Relaxed structures from a DFT study of Ti(C6H6) adsorbed on Al-terminated γ-TiAl(110)

They can include metastable forms and reference structures, such as a clean host or a free molecule. Learned potentials proposed many of the starting structures, and made any amorphous part.

A slab (Al48C6H6Ti37, net moment 0.3 μB), relaxed in rev-vdW-DF2 with the first 48 atoms held:
97
Lattice="12.1905 0 0 -4.0635 11.2331 0 0 0 25" pbc="T T F"
Al 0 1.404 6
Al 4.064 1.404 6
Al 8.127 1.404 6
Al 0 4.212 6
Al 4.064 4.212 6
Al 8.127 4.212 6
Al 0 7.021 6
Al 4.064 7.021 6
Al 8.127 7.021 6
Al 0 9.829 6
Al 4.064 9.829 6
Al 8.127 9.829 6
Ti 2.032 0 7.404
Ti 6.095 0 7.404
Ti 10.159 0 7.404
Ti 2.032 2.808 7.404
Ti 6.095 2.808 7.404
Ti 10.159 2.808 7.404
Ti -2.032 5.617 7.404
Ti 2.032 5.617 7.404
Ti 6.095 5.617 7.404
Ti -2.032 8.425 7.404
Ti 2.032 8.425 7.404
Ti 6.095 8.425 7.404
Al 0 1.404 8.808
Al 4.064 1.404 8.808
Al 8.127 1.404 8.808
Al 0 4.212 8.808
Al 4.064 4.212 8.808
Al 8.127 4.212 8.808
Al 0 7.021 8.808
Al 4.064 7.021 8.808
Al 8.127 7.021 8.808
Al 0 9.829 8.808
Al 4.064 9.829 8.808
Al 8.127 9.829 8.808
Ti 2.032 0 10.212
Ti 6.095 0 10.212
Ti 10.159 0 10.212
Ti 2.032 2.808 10.212
Ti 6.095 2.808 10.212
Ti 10.159 2.808 10.212
Ti -2.032 5.617 10.212
Ti 2.032 5.617 10.212
Ti 6.095 5.617 10.212
Ti -2.032 8.425 10.212
Ti 2.032 8.425 10.212
Ti 6.095 8.425 10.212
Al 0.005 1.41 11.637
Al 4.062 1.407 11.639
Al 8.125 1.399 11.637
Al -0.017 4.204 11.635
Al 4.082 4.203 11.636
Al 8.126 4.197 11.622
Al -0.018 7.03 11.636
Al 4.08 7.029 11.635
Al 8.128 7.036 11.622
Al 0.001 9.826 11.639
Al 4.059 9.823 11.637
Al 8.129 9.834 11.637
Ti 2.032 5.617 12.919
Ti 2.033 0.012 13.046
Ti 10.159 0 13.044
Ti 6.168 5.616 13.018
Ti 10.085 5.617 13.018
Ti 2.03 11.221 13.046
Ti 2.03 2.836 13.081
Ti 6.085 2.81 13.058
Ti 10.17 2.813 13.055
Ti -2.022 8.423 13.057
Ti 2.033 8.397 13.081
Ti 6.085 8.42 13.055
Al -0.005 1.407 14.367
Al 4.072 1.405 14.368
Al 8.127 1.4 14.359
Al -0.049 4.22 14.402
Al 4.113 4.218 14.403
Al 8.126 4.199 14.372
Al -0.05 7.015 14.403
Al 4.113 7.014 14.402
Al 8.127 7.034 14.372
Al -0.009 9.828 14.368
Al 4.069 9.827 14.367
Al 8.127 9.833 14.359
Ti 2.031 5.617 15.544
H 2.037 3.111 17.439
C 2.034 4.203 17.445
H -0.138 4.346 17.427
H 4.206 4.357 17.429
C 0.803 4.891 17.368
C 3.262 4.898 17.369
C 0.799 6.332 17.369
C 3.258 6.338 17.371
H -0.145 6.872 17.43
H 4.199 6.884 17.432
C 2.027 7.027 17.448
H 2.024 8.118 17.445

A slab (Al48C6H6Ti37, net moment 0.3 μB), relaxed in rev-vdW-DF2 with the first 48 atoms held:
97
Lattice="12.1905 0 0 -4.0635 11.2331 0 0 0 25" pbc="T T F"
Al 0 1.404 6
Al 4.064 1.404 6
Al 8.127 1.404 6
Al 0 4.212 6
Al 4.064 4.212 6
Al 8.127 4.212 6
Al 0 7.021 6
Al 4.064 7.021 6
Al 8.127 7.021 6
Al 0 9.829 6
Al 4.064 9.829 6
Al 8.127 9.829 6
Ti 2.032 0 7.404
Ti 6.095 0 7.404
Ti 10.159 0 7.404
Ti 2.032 2.808 7.404
Ti 6.095 2.808 7.404
Ti 10.159 2.808 7.404
Ti -2.032 5.617 7.404
Ti 2.032 5.617 7.404
Ti 6.095 5.617 7.404
Ti -2.032 8.425 7.404
Ti 2.032 8.425 7.404
Ti 6.095 8.425 7.404
Al 0 1.404 8.808
Al 4.064 1.404 8.808
Al 8.127 1.404 8.808
Al 0 4.212 8.808
Al 4.064 4.212 8.808
Al 8.127 4.212 8.808
Al 0 7.021 8.808
Al 4.064 7.021 8.808
Al 8.127 7.021 8.808
Al 0 9.829 8.808
Al 4.064 9.829 8.808
Al 8.127 9.829 8.808
Ti 2.032 0 10.212
Ti 6.095 0 10.212
Ti 10.159 0 10.212
Ti 2.032 2.808 10.212
Ti 6.095 2.808 10.212
Ti 10.159 2.808 10.212
Ti -2.032 5.617 10.212
Ti 2.032 5.617 10.212
Ti 6.095 5.617 10.212
Ti -2.032 8.425 10.212
Ti 2.032 8.425 10.212
Ti 6.095 8.425 10.212
Al -0.001 1.389 11.622
Al 4.047 1.396 11.635
Al 8.145 1.395 11.636
Al 0 4.228 11.622
Al 4.045 4.222 11.635
Al 8.143 4.22 11.635
Al 0.002 7.025 11.637
Al 4.065 7.017 11.639
Al 8.122 7.015 11.637
Al 0.004 9.835 11.637
Al 4.062 9.832 11.639
Al 8.125 9.824 11.637
Ti 6.094 2.808 12.919
Ti 1.958 2.809 13.018
Ti 10.232 2.807 13.019
Ti -2.032 8.425 13.044
Ti 2.033 8.437 13.046
Ti 6.094 8.413 13.046
Ti 2.042 0.005 13.054
Ti 6.093 0.028 13.081
Ti 10.149 0.002 13.058
Ti 2.041 5.615 13.057
Ti 6.097 5.589 13.081
Ti 10.147 5.611 13.055
Al 0 1.391 14.372
Al 4.013 1.41 14.4
Al 8.175 1.41 14.405
Al 0.001 4.225 14.372
Al 4.013 4.207 14.402
Al 8.175 4.205 14.403
Al 0 7.024 14.359
Al 4.054 7.02 14.368
Al 8.132 7.018 14.368
Al -0.006 9.831 14.367
Al 4.072 9.83 14.368
Al 8.127 9.825 14.359
Ti 6.09 2.808 15.544
H 6.056 0.308 17.447
C 6.062 1.399 17.449
H 3.89 1.561 17.412
C 4.837 2.098 17.358
C 7.295 2.084 17.383
C 4.845 3.539 17.354
C 7.303 3.524 17.382
H 3.905 4.087 17.407
H 8.248 4.062 17.449
C 6.077 4.224 17.444
H 6.084 5.315 17.438
H 8.234 1.536 17.451
